Relaxed structures: P-6m2 MoP(10-11) on P-3m1 MgCl2(0001)

5 cells of MoP(10-11) on 6 of MgCl2(0001), with [1-10-1] along [1-100]; the film is strained by +3.8% and −4.3% in the plane and +0.4% along its normal. The learned potential PET-MAD placed the film on the substrate, for up to three pairs of terminations. DFT then relaxed up to 6 Å on each side of the interface, with the rest of the substrate held and the rest of the film rigid, and the same atoms of each slab alone.

The interface (48 Cl, 24 Mg, 30 Mo and 30 P atoms), relaxed in r2SCAN+rVV10:
132
Lattice="0 6.261 0 -10.8443 0 0 0 0 48" pbc="T T F"
Cl -9.04 1.04 7.07
Cl -5.426 1.04 7.07
Cl -1.811 1.04 7.07
Cl -7.233 4.17 7.07
Cl -3.618 4.17 7.07
Cl -0.004 4.17 7.07
Mg -9.043 3.126 8.448
Mg -5.429 3.126 8.448
Mg -1.814 3.126 8.448
Mg -7.236 6.256 8.448
Mg -3.621 6.256 8.448
Mg -0.007 6.256 8.448
Cl -7.234 2.082 9.813
Cl -3.62 2.082 9.813
Cl -0.005 2.082 9.813
Cl -9.042 5.213 9.813
Cl -5.427 5.213 9.813
Cl -1.812 5.213 9.813
Cl -9.037 1.044 12.906
Cl -5.422 1.044 12.906
Cl -1.807 1.044 12.906
Cl -7.229 4.174 12.906
Cl -3.615 4.174 12.906
Cl 0 4.174 12.906
Mg -7.229 0 14.272
Mg -3.615 0 14.272
Mg 0 0 14.272
Mg -9.037 3.13 14.272
Mg -5.422 3.13 14.272
Mg -1.807 3.13 14.272
Cl -7.229 2.087 15.638
Cl -3.615 2.087 15.638
Cl 0 2.087 15.638
Cl -9.037 5.218 15.638
Cl -5.422 5.218 15.638
Cl -1.807 5.218 15.638
Cl -9.037 1.044 18.751
Cl -5.422 1.044 18.751
Cl -1.807 1.044 18.751
Cl -7.229 4.174 18.751
Cl -3.615 4.174 18.751
Cl 0 4.174 18.751
Mg -7.229 0 20.117
Mg -3.615 0 20.117
Mg 0 0 20.117
Mg -9.037 3.13 20.117
Mg -5.422 3.13 20.117
Mg -1.807 3.13 20.117
Cl -7.229 2.087 21.483
Cl -3.615 2.087 21.483
Cl 0 2.087 21.483
Cl -9.037 5.218 21.483
Cl -5.422 5.218 21.483
Cl -1.807 5.218 21.483
Cl -9.016 1.021 24.371
Cl -7.141 4.131 24.412
Cl -0.036 4.178 24.441
Cl -5.327 1.008 24.523
Cl -1.827 1.052 24.553
Cl -3.572 4.168 24.597
Mg -9.002 3.114 25.709
Mg -10.794 0.006 25.8
Mg -7.209 6.224 25.755
Mg -5.41 3.093 25.894
Mg -1.756 3.136 25.932
Mg -3.587 6.243 25.985
Cl -7.253 2.01 27.128
Cl -8.99 5.175 27.071
Cl -10.741 2.109 27.156
Cl -3.604 2.097 27.336
Cl -5.466 5.16 27.266
Cl -1.718 5.274 27.298
Mo -3.738 2.195 30.223
Mo -5.912 4.732 30.233
Mo -1.556 5.916 30.237
Mo -8.087 0.969 30.268
P -1.343 1.996 30.338
P -7.843 3.317 30.317
Mo -10.248 3.423 30.276
P -10 5.777 30.31
P -5.684 0.802 30.355
P -3.515 4.522 30.363
Mo -10.529 1.152 32.223
Mo -6.186 2.428 32.219
Mo -1.856 3.658 32.222
Mo -8.358 4.924 32.221
Mo -4.018 6.173 32.217
P -8.093 1.011 32.588
P -3.758 2.254 32.583
P -10.263 3.502 32.595
P -5.927 4.769 32.578
P -1.586 6.002 32.584
Mo -6.519 0.111 34.31
Mo -2.18 1.357 34.307
Mo -8.688 2.612 34.313
Mo -4.351 3.867 34.308
Mo -0.013 5.114 34.311
P -10.585 1.201 34.664
P -6.246 2.457 34.661
P -1.912 3.705 34.663
P -8.414 4.96 34.663
P -4.078 6.212 34.661
Mo -9.035 0.297 36.405
Mo -4.697 1.55 36.405
Mo -0.36 2.802 36.405
Mo -6.866 4.054 36.405
Mo -2.528 5.306 36.405
P -6.584 0.13 36.772
P -2.246 1.382 36.772
P -8.752 2.635 36.772
P -4.415 3.887 36.772
P -0.077 5.139 36.772
Mo -0.69 0.484 38.498
Mo -7.197 1.736 38.498
Mo -2.859 2.988 38.498
Mo -9.366 4.24 38.498
Mo -5.028 5.492 38.498
P -9.071 0.323 38.875
P -4.733 1.575 38.875
P -0.396 2.827 38.875
P -6.902 4.08 38.875
P -2.564 5.332 38.875
Mo -3.157 0.702 40.496
Mo -9.664 1.954 40.496
Mo -5.326 3.206 40.496
Mo -0.988 4.458 40.496
Mo -7.495 5.71 40.496
P -0.748 0.559 41.018
P -7.255 1.811 41.018
P -2.917 3.063 41.018
P -9.424 4.316 41.018
P -5.086 5.568 41.018

The strained slab of P-6m2 MoP(10-11) alone (30 Mo and 30 P atoms), relaxed in r2SCAN+rVV10:
60
Lattice="0 6.261 0 -10.8443 0 0 0 0 24" pbc="T T F"
Mo -8.049 0.943 6.62
Mo -3.711 2.195 6.62
Mo -10.218 3.447 6.62
Mo -5.88 4.699 6.62
Mo -1.542 5.952 6.62
P -5.651 0.775 6.68
P -1.313 2.027 6.68
P -7.819 3.279 6.68
P -3.482 4.531 6.68
P -9.988 5.784 6.68
Mo -10.497 1.16 8.592
Mo -6.16 2.412 8.592
Mo -1.822 3.664 8.592
Mo -8.329 4.917 8.592
Mo -3.991 6.169 8.592
P -8.067 0.999 8.949
P -3.729 2.251 8.949
P -10.236 3.504 8.949
P -5.898 4.756 8.949
P -1.56 6.008 8.949
Mo -6.484 0.106 10.679
Mo -2.147 1.359 10.679
Mo -8.653 2.611 10.679
Mo -4.315 3.863 10.679
Mo -10.822 5.115 10.679
P -10.551 1.201 11.032
P -6.213 2.453 11.032
P -1.876 3.705 11.032
P -8.382 4.957 11.032
P -4.044 6.21 11.032
Mo -8.999 0.296 12.774
Mo -4.661 1.549 12.774
Mo -0.323 2.801 12.774
Mo -6.83 4.053 12.774
Mo -2.492 5.305 12.774
P -6.547 0.129 13.141
P -2.21 1.382 13.141
P -8.716 2.634 13.141
P -4.378 3.886 13.141
P -0.041 5.138 13.141
Mo -0.654 0.483 14.867
Mo -7.16 1.735 14.867
Mo -2.823 2.987 14.867
Mo -9.329 4.239 14.867
Mo -4.992 5.492 14.867
P -9.035 0.322 15.244
P -4.697 1.574 15.244
P -0.359 2.826 15.244
P -6.866 4.079 15.244
P -2.528 5.331 15.244
Mo -3.121 0.701 16.865
Mo -9.627 1.953 16.865
Mo -5.29 3.205 16.865
Mo -0.952 4.457 16.865
Mo -7.458 5.71 16.865
P -0.712 0.558 17.387
P -7.219 1.81 17.387
P -2.881 3.063 17.387
P -9.387 4.315 17.387
P -5.05 5.567 17.387
